Relaxed structures: amorphous Hf72Y17Zr11 oxide

A learned potential made each cell by melting and quenching, and DFT then relaxed it at 0 K.

A cell of the glass, with its volume free (Hf25O67Y6Zr4), relaxed in r2SCAN+rVV10:
102
Lattice="10.848 0 0 0 10.848 0 0 0 10.848" pbc="T T T"
Hf 5.23 2.871 0.079
Hf 10.507 1.237 0.405
O 7.109 2.109 0.412
O 0.891 10.374 0.448
Zr 8.476 3.92 0.495
O 0.535 7.3 0.475
O 8.16 8.013 0.48
O 8.799 0 0.556
O 3.437 2.27 0.991
O 3.124 8.139 1.076
O 5.629 7.616 1.371
O 10.366 4.66 1.451
O 6.013 10.343 1.47
O 3.13 10.704 1.634
O 9.169 2.332 1.79
O 4.97 4.042 1.776
Y 3.941 6.152 1.864
Hf 7.577 0.705 2.036
O 7.654 4.952 2.019
Hf 7.474 7.063 2.092
O 0.712 1.39 2.187
Hf 0.161 6.475 2.245
Hf 4.352 9.299 2.354
O 10.756 8.731 2.486
Hf 1.241 10.245 2.528
Zr 10.717 3.214 2.939
Hf 3.557 2.743 2.96
O 1.982 6.479 3.013
O 6.216 2.008 3.211
O 9.243 6.879 3.212
Hf 6.411 4.174 3.409
O 8.749 0.049 3.538
O 7.467 8.558 3.463
O 4.265 7.618 3.579
O 1.838 3.304 3.684
O 6.314 6.174 3.722
O 2.596 9.388 3.798
Hf 9.451 8.917 4.044
O 4.444 4.243 4.123
O 10.821 4.951 4.054
O 3.673 1.232 4.175
O 5.39 9.885 4.162
O 0.284 10.54 4.375
O 9.969 2.625 4.683
Hf 2.6 7.37 4.775
Hf 5.983 7.953 4.817
Hf 5.577 0.864 4.948
O 7.639 4.095 4.973
Y 9.14 5.78 5.27
O 10.69 7.721 5.318
Hf 9.748 0.782 5.497
O 7.502 1.117 5.622
O 2.375 5.421 5.561
Zr 1.047 3.862 5.723
Y 2.351 10.786 5.693
O 4.388 6.852 5.835
O 7.649 7.265 5.928
O 8.93 9.702 5.981
O 1.073 1.795 6.128
O 5.458 2.85 6.108
Hf 4.279 4.738 6.082
O 2.261 8.588 6.382
O 4.43 0.428 6.555
Hf 7.511 2.871 6.61
O 10.61 5.101 6.698
O 5.789 8.834 6.697
O 0.333 10.531 6.97
O 3.129 3.493 7.115
Hf 0.316 8.581 7.166
O 9.298 1.857 7.328
Hf 7.794 8.759 7.363
O 8.277 4.582 7.566
O 5.506 5.406 7.606
Hf 4.723 7.47 7.838
Zr 4.443 1.886 7.945
O 0.904 3.406 8.144
Hf 0.633 1.374 8.203
O 6.529 2.31 8.341
O 3.08 6.312 8.29
O 9.468 8.064 8.255
O 2.576 0.806 8.451
Hf 10.178 4.591 8.632
O 6.611 7.439 8.809
Hf 7.078 5.497 8.882
O 7.341 10.02 8.873
Hf 2.473 4.576 9.027
O 1.119 8.569 9.012
Y 8.102 1.096 9.313
O 0.781 5.681 9.334
O 10.216 0.27 9.366
O 4.113 3.442 9.397
O 4.16 8.457 9.474
O 4.721 0.995 9.942
O 9.604 2.847 9.948
O 8.844 5.434 9.974
Hf 2.285 7.415 10.187
O 1.273 1.992 10.267
O 6.503 4.456 10.425
Y 10.082 8.882 10.413
Y 6.22 8.99 10.495
Hf 2.791 0.723 10.652
O 2.95 5.536 10.837

A cell of the glass, with its volume free (Hf25O67Y6Zr4), relaxed in r2SCAN+rVV10:
102
Lattice="10.715 0 0 0 10.715 0 0 0 10.715" pbc="T T T"
O 0.469 8.561 0.437
O 2.492 7.251 0.528
O 3.361 9.665 0.453
O 7.503 1.015 0.812
O 3.722 4.528 0.79
O 0.159 0.698 0.919
O 8.975 3.604 0.854
O 9.697 6.298 1.012
O 1.133 4.866 1.094
O 4.961 6.714 1.12
O 5.749 2.802 1.428
O 7.004 5.284 1.445
Hf 2.32 0.45 1.574
Hf 9.082 0.005 1.672
Hf 0.811 6.94 1.764
O 1.963 2.465 1.861
O 8.694 8.667 1.906
Hf 6.951 7.317 1.981
Hf 3.74 8.207 1.989
O 5.617 8.979 1.987
Hf 5.191 4.613 2.22
O 1.886 9.178 2.497
Zr 8.518 4.397 2.672
O 3.78 0.431 2.931
Hf 6.753 1.811 2.89
Hf 1.648 4.039 3.035
O 8.734 2.222 3.133
O 2.479 6.572 3.051
O 7.408 10.593 3.115
O 10.455 4.79 3.261
O 8.334 6.368 3.382
O 10.075 10.395 3.434
O 6.687 3.818 3.603
O 3.652 4.022 3.603
O 5.285 6.101 3.648
O 0.083 7.539 3.711
Hf 5.638 9.786 3.969
O 6.932 8.214 4.083
O 3.921 8.491 4.059
Hf 8.971 8.749 4.052
O 5.701 1.106 4.535
Hf 1.79 8.716 4.464
O 1.369 2.54 4.551
Y 3.508 1.626 4.833
O 1.521 5.073 4.897
Zr 3.546 5.909 4.863
Y 9.595 1.259 4.98
Hf 10.239 5.879 5.032
Y 6.953 6.089 5.131
O 2.413 10.446 5.292
O 8.752 4.647 5.399
O 8.39 10.081 5.516
O 0.207 9.298 5.736
O 9.009 7.444 5.791
O 7.799 1.963 6.06
O 2.399 7.398 6.075
O 5.449 9.73 6.093
O 4.971 6.627 6.239
O 3.432 4.276 6.321
Hf 1.344 3.476 6.361
O 10.235 2.782 6.585
O 4.602 1.82 6.837
Hf 6.413 0.755 6.894
O 0.282 5.291 6.934
O 6.784 4.89 7.012
O 2.049 1.667 7.137
Hf 4.417 8.337 7.147
Hf 9.207 9.198 7.143
Hf 1.378 10.372 7.082
Hf 8.394 3.464 7.281
O 10.215 0.216 7.63
Zr 5 3.834 7.613
O 3.191 9.822 7.912
Hf 1.357 6.536 8.03
O 7.618 10.245 7.963
O 6.592 2.656 8.182
O 0.733 8.542 8.188
O 8.695 7.835 8.522
O 5.681 8.149 8.623
Hf 3.548 1.079 8.699
Y 7.062 6.395 8.729
O 3.138 7.456 8.759
O 5.394 0.435 8.905
O 8.864 2.181 9.008
O 3.715 3.078 9.004
O 8.539 4.732 9.1
O 2.27 5.115 9.229
O 1.515 0.136 9.272
O 5.359 5.118 9.257
O 0.007 6.46 9.492
Zr 10.318 1.028 9.608
O 0.556 2.989 9.798
Hf 2.041 8.901 9.851
Y 6.74 9.804 9.898
Hf 3.861 6.073 10.19
O 9.076 10.021 10.305
Y 7.191 2.912 10.364
Hf 10.177 4.665 10.378
Hf 9.409 7.933 10.42
Hf 2.389 3.322 10.635
O 3.148 1.431 10.694
O 7.364 7.647 10.707

A cell of the glass, with its volume free (Hf25O65Y6Zr3), relaxed in r2SCAN+rVV10:
99
Lattice="10.543 0 0 0 10.543 0 0 0 10.543" pbc="T T T"
O 3.036 2.49 0.017
O 1.155 0.418 0.557
O 4.063 8.795 0.594
O 2.237 7.035 0.682
Y 7.375 7.325 0.842
Hf 7.666 4.036 0.862
O 1.091 4.349 0.944
Hf 0.365 6.345 0.909
Hf 4.218 6.64 0.934
Hf 4.64 1.955 1.034
Hf 0.028 2.159 1.006
Hf 1.941 9.154 0.99
O 6.015 5.272 1.215
O 8.291 9.407 1.151
O 5.852 0.285 1.287
O 8.941 5.758 1.437
Hf 7.739 0.926 1.755
O 6.374 2.715 2.041
O 3.401 0.458 2.056
O 8.891 2.902 2.063
O 5.699 7.694 2.233
O 0.517 8.747 2.435
Hf 4.802 9.493 2.441
O 9.698 0.671 2.471
O 3.736 5.555 2.543
O 3.831 2.952 2.662
O 1.013 2.39 2.808
O 3.01 8.484 2.798
O 0.596 6.211 2.915
Y 1.958 4.437 3.085
O 8.21 7.65 3.074
Zr 5.334 4.447 3.201
Hf 9.339 9.377 3.291
O 7.377 4.857 3.559
O 7.426 10.458 3.559
Hf 2.59 1.424 3.661
Hf 9.127 5.899 3.686
Hf 1.612 7.765 4.074
Y 9.649 2.244 4.226
O 5.146 9.428 4.434
Y 6.494 7.659 4.502
O 10.238 4.386 4.573
O 1.65 10.429 4.604
O 10.169 7.897 4.691
O 5.08 6.134 4.781
O 2.234 3.106 5.004
O 5.121 3.601 5.018
O 2.083 5.919 4.986
O 9.475 0.046 5.126
O 3.953 1.211 5.087
O 7.693 2.293 5.155
O 8.136 6.282 5.515
O 2.838 8.207 5.619
Hf 7.35 0.404 5.659
Y 6.954 4.335 5.964
O 7.618 8.917 6.019
Hf 3.932 9.881 6.018
Hf 1.028 4.46 6.168
Hf 0.61 0.182 6.396
O 0.037 2.163 6.358
Hf 3.892 2.795 6.407
Hf 3.804 6.474 6.411
Hf 9.17 7.732 6.538
O 5.612 0.56 6.821
O 10.494 6.152 6.946
O 2.994 4.652 6.976
O 0.246 8.845 7.145
O 2.504 0.187 7.196
O 5.575 5.739 7.349
O 4.758 8.498 7.262
O 8.472 3.925 7.493
O 8.067 1.066 7.706
O 5.545 3.145 7.693
O 0.438 3.999 8.034
O 2.74 2.528 8.092
O 2.849 6.906 8.174
Hf 9.677 2.347 8.349
O 0.105 0.466 8.411
Hf 6.223 1.316 8.623
Hf 9.312 5.342 8.629
O 8.864 7.453 8.56
Zr 1.195 7.728 8.612
Hf 5.637 4.875 9.097
Hf 2.227 0.892 9.232
Hf 4.871 8.99 9.207
O 6.696 9.837 9.259
O 2.383 9.304 9.401
O 4.426 0.577 9.45
Zr 2.08 4.045 9.468
O 0.596 5.876 9.497
Y 9.027 9.755 9.586
O 0.777 2.379 9.691
O 7.495 5.422 9.71
O 5.548 7.171 9.911
O 9.242 3.698 10.034
O 3.86 5.052 10.042
O 6.197 2.877 10.108
O 0.157 8.276 10.434
O 8.801 1.245 10.476

A cell of the glass, with its volume free (Hf25O67Y6Zr4), relaxed in r2SCAN+rVV10:
102
Lattice="10.8843 0 0 0 10.8843 0 0 0 10.8843" pbc="T T T"
O 4.653 4.774 0.11
O 7.831 3.749 0.153
O 5.253 1.986 0.408
Hf 6.749 9.984 0.428
O 2.134 1.922 0.533
Hf 4.937 6.799 0.565
O 9.026 5.942 0.781
O 8.382 8.84 0.817
O 0.097 3.818 0.883
Hf 9.931 10.412 0.862
Hf 1.466 5.421 1
Y 3.693 0.356 1.15
Hf 5.88 3.676 1.253
O 5.685 8.449 1.3
O 8.268 0.367 1.621
O 3.14 6.515 1.602
O 10.71 8.797 1.74
Hf 9.113 4.017 1.792
O 6.381 5.672 1.985
O 0.161 6.383 2.129
Hf 9.234 7.452 2.08
O 5.772 10.838 2.138
O 0.419 0.371 2.206
Hf 1.126 2.261 2.227
O 7.373 2.992 2.596
O 4.564 4.056 2.942
O 1.741 4.533 2.949
O 3.23 9.747 2.916
O 2.877 1.566 2.954
O 10.199 2.856 3.137
Hf 7.19 1.034 3.204
O 8.904 5.375 3.298
O 7.666 7.793 3.435
Y 5.55 8.911 3.443
Hf 3.478 5.778 3.516
Y 0.983 9.204 3.511
Hf 6.973 5.868 3.947
Zr 0.301 5.812 4.065
O 5.11 6.828 4.1
O 10.21 7.656 4.134
O 7.274 10.078 4.306
Hf 3.41 0.186 4.46
O 5.412 1.388 4.452
O 1.978 6.954 4.484
Zr 4.493 3.218 4.837
O 10.113 10.168 4.84
O 7.875 1.438 5.072
Hf 8.675 8.755 5.137
O 6.314 4.352 5.219
O 4.847 9.954 5.247
Y 9.651 2.622 5.264
O 3.371 4.884 5.288
O 1.859 10.163 5.312
O 2.963 1.941 5.395
O 10.406 4.757 5.553
O 8.125 6.751 5.721
Hf 6.376 0.187 6.084
O 0.501 1.725 6.123
Hf 0.269 10.626 6.55
Y 2.895 6.559 6.832
O 7.545 9.509 6.754
O 4.587 3.087 6.932
O 8.558 3.596 6.933
Zr 9.206 5.639 7.036
Zr 2.305 2.287 7.203
Hf 6.528 3.721 7.199
O 10.125 8.833 7.161
O 4.473 8.164 7.292
O 6.878 1.65 7.555
O 0.406 6.145 7.591
O 4.876 0.016 7.726
O 2.326 4.324 7.724
O 9.565 0.437 7.761
O 1.866 0.265 7.896
O 7.21 5.558 7.924
O 4.56 5.655 8.07
O 1.995 8.321 8.141
Hf 5.861 7.266 8.404
Hf 8.578 9.626 8.535
O 0.62 2.6 8.662
Hf 3.615 9.508 8.748
O 9.073 7.088 8.769
Hf 0.197 7.83 8.875
O 3.426 2.045 9.039
Y 9.072 2.119 8.998
O 9.598 4.441 8.99
Hf 0.752 4.628 8.994
O 5.945 3.366 9.15
Hf 5.58 1.276 9.193
Hf 3.994 4.081 9.187
O 6.879 8.838 9.301
O 7.598 0.386 9.769
Hf 1.395 1.033 9.832
O 4.31 7.824 9.815
O 10.232 9.433 9.827
Hf 8.174 5.554 9.962
O 0.646 6.397 10.239
O 6.448 6.427 10.199
O 2.293 4.463 10.286
O 4.974 10.479 10.271
O 2.404 10.255 10.355
O 10.392 1.114 10.54

A cell of the glass, with its volume free (Hf25O67Y6Zr4), relaxed in r2SCAN+rVV10:
102
Lattice="10.8526 0 0 0 10.8526 0 0 0 10.8526" pbc="T T T"
O 4.372 3.29 0.004
Hf 9.169 9.375 0.282
O 8.799 0.585 0.378
Hf 5.202 7.815 0.478
O 4.637 9.912 0.588
Hf 6.01 4.278 0.732
O 10.234 4.661 0.66
O 2.931 1.133 0.85
O 7.065 8.728 1.032
O 2.328 4.87 1.106
Y 8.612 6.036 1.457
O 2.229 9.514 1.537
Hf 3.067 3.021 1.616
Hf 7.662 1.47 1.811
O 10.347 9.748 1.848
O 5.57 1.321 1.933
O 6.341 6.077 1.912
O 4.137 7.516 2.154
O 7.211 3.395 2.358
O 0.313 7.123 2.409
Zr 3.808 10.695 2.37
O 4.627 4.071 2.474
O 9.53 1.96 2.593
Y 0.616 4.954 2.657
O 1.467 2.976 2.824
Hf 2.159 7.95 2.785
O 8.653 7.714 2.889
Hf 7.033 8.873 3.057
O 8.132 10.6 3.097
O 9.29 4.908 3.207
Hf 10.308 0.157 3.31
Hf 4.787 5.943 3.447
O 3.612 1.846 3.497
O 2.715 6.035 3.603
O 5.513 10.193 3.586
Hf 5.549 2.636 3.781
O 3.212 9.401 3.89
O 1.269 0.459 4.134
Hf 8.85 3.208 4.087
O 5.805 7.581 4.216
Hf 10.131 7.605 4.25
O 7.28 1.732 4.26
O 6.069 4.475 4.603
O 1.2 8.197 4.559
Hf 1.826 2.318 4.693
O 0.315 5.82 4.801
O 0.034 3.292 4.949
O 9.976 9.649 4.894
O 9.577 1.281 5.048
O 7.499 8.959 5.147
Hf 4.711 9.381 5.29
Hf 7.995 0.05 5.394
O 4.433 5.982 5.544
O 8.76 6.535 5.453
O 5.233 2.365 5.802
Y 2.233 6.293 5.806
Hf 6.908 7.08 5.946
Y 1.532 9.873 5.921
O 3.54 0.084 6.027
O 2.803 3.698 5.983
O 8.74 3.69 6.169
O 3.121 8.3 6.234
Hf 10.07 5.288 6.389
O 6.14 10.646 6.418
Zr 5.044 4.349 6.512
O 1.149 1.493 6.719
Hf 10.057 2.229 6.818
O 5.461 8.198 6.894
O 0.263 7.084 6.971
O 8.62 0.764 7.301
Hf 4.706 1.07 7.332
O 6.585 5.552 7.396
O 0.416 3.967 7.479
O 7.908 7.967 7.609
Zr 2.297 2.878 7.931
O 4.375 3.093 8.023
O 3.329 5.933 8.075
Hf 3.738 7.991 8.168
Hf 6.552 9.484 8.245
O 1.8 8.807 8.345
O 9.475 5.676 8.432
O 4.528 9.864 8.626
O 6.249 0.875 8.715
O 3.066 1.12 8.769
Hf 0.001 7.669 8.875
O 9.679 2.549 8.97
Hf 7.606 6.436 8.993
Hf 8.164 1.228 9.4
O 6.06 7.801 9.423
O 8.089 10.006 9.42
O 1.788 3.758 9.662
Zr 10.628 4.363 9.652
O 0.968 6.25 9.774
O 0.004 9.416 10.012
Hf 2.932 5.557 10.157
O 3.322 7.74 10.233
O 9.08 7.449 10.292
Y 2.26 9.987 10.266
Y 4.91 1.193 10.512
O 7.511 5.113 10.501
O 4.859 5.797 10.722
O 6.986 2.325 10.771

A cell of the glass, with its volume free (Hf25O67Y6Zr4), relaxed in r2SCAN+rVV10:
102
Lattice="10.9112 0 0 0 10.9112 0 0 0 10.9112" pbc="T T T"
Zr 10.283 2.546 0.004
Hf 4.772 1.85 0.059
Hf 7.668 6.313 0.648
Hf 5.237 9.506 0.936
O 1.253 2.121 1.002
Hf 2.34 4.029 1.065
O 0.328 4.461 1.195
O 0.87 7.588 1.276
Hf 10.543 9.216 1.313
Zr 7.751 0.885 1.436
O 6.354 7.802 1.487
O 4.126 0.238 1.552
O 6.085 2.306 1.675
O 3.763 8.215 1.739
O 1.351 10.23 1.749
O 9.235 2.317 1.785
O 6.021 5.302 1.757
O 9.169 7.555 1.753
O 8.942 10.273 1.833
O 8.73 5.044 1.888
O 3.576 2.607 2.076
Hf 10.628 6.053 2.195
Hf 2.205 0.996 2.392
O 3.519 5.17 2.414
O 6.441 10.277 2.436
Hf 4.934 6.769 2.66
Hf 5.119 3.786 2.951
Y 7.941 8.665 3.247
Hf 8.647 3.515 3.32
Y 1.971 8.6 3.288
O 1.329 6.428 3.448
O 10.662 8.933 3.49
Hf 5.26 0.587 3.591
O 7.49 1.412 3.71
O 6.946 4.208 4.008
O 3.3 10.815 3.987
O 1.197 1.364 4.133
O 10.145 4.778 4.081
O 6.237 7.387 4.134
O 3.695 7.631 4.349
O 4.953 2.355 4.5
O 2.072 3.882 4.487
O 4.737 5.238 4.467
Hf 2.711 5.687 4.722
O 9.521 2.417 4.871
O 8.511 9.899 4.94
O 8.88 7.383 4.975
O 5.809 10.317 5.071
Zr 0.484 3.114 5.32
Hf 8.4 0.864 5.48
Hf 10.278 8.962 5.464
O 1.475 9.347 5.525
Hf 6.471 5.541 5.606
Hf 5.143 8.531 5.553
Hf 2.077 0.344 5.741
O 0.471 7.066 5.831
Hf 9.763 5.848 5.882
O 10.251 0.123 6.367
O 8.12 4.754 6.392
O 1.354 2.053 6.717
O 2.804 5.985 6.715
O 6.205 7.289 6.715
O 3.796 0.617 6.807
Y 5.063 2.367 6.752
O 10.888 4.41 6.895
O 3.701 8.677 6.923
O 7.321 1.508 7.103
O 5.696 4.448 7.057
Hf 1.811 7.766 7.238
O 10.735 8.688 7.619
O 3.367 3.289 7.814
O 9.37 6.447 7.867
O 1.713 10.871 7.854
O 5.795 10.039 8.216
Hf 10.642 10.608 8.378
Y 7.331 3.994 8.526
Hf 3.7 10.099 8.461
O 8.643 10.063 8.458
Zr 2.078 1.978 8.679
O 1.299 6.392 8.722
Hf 2.948 5.022 8.811
Hf 7.148 0.406 8.947
Hf 10.613 5.148 8.912
Y 5.9 7.571 8.87
O 2.203 8.804 8.967
O 4.148 6.483 9.185
Hf 9.356 8.008 9.203
O 6.001 2.253 9.281
O 1.152 3.728 9.409
O 0.193 1.312 9.49
O 9.305 3.755 9.598
O 3.484 0.798 9.724
O 6.893 5.6 9.849
O 7.624 8.077 10.146
O 4.488 8.953 10.102
O 10.526 9.375 10.203
O 3.591 3.371 10.43
O 9.77 6.405 10.394
O 8.565 1.25 10.458
Y 2.592 7.642 10.692
O 6.246 0.143 10.843
O 2.471 5.563 10.807
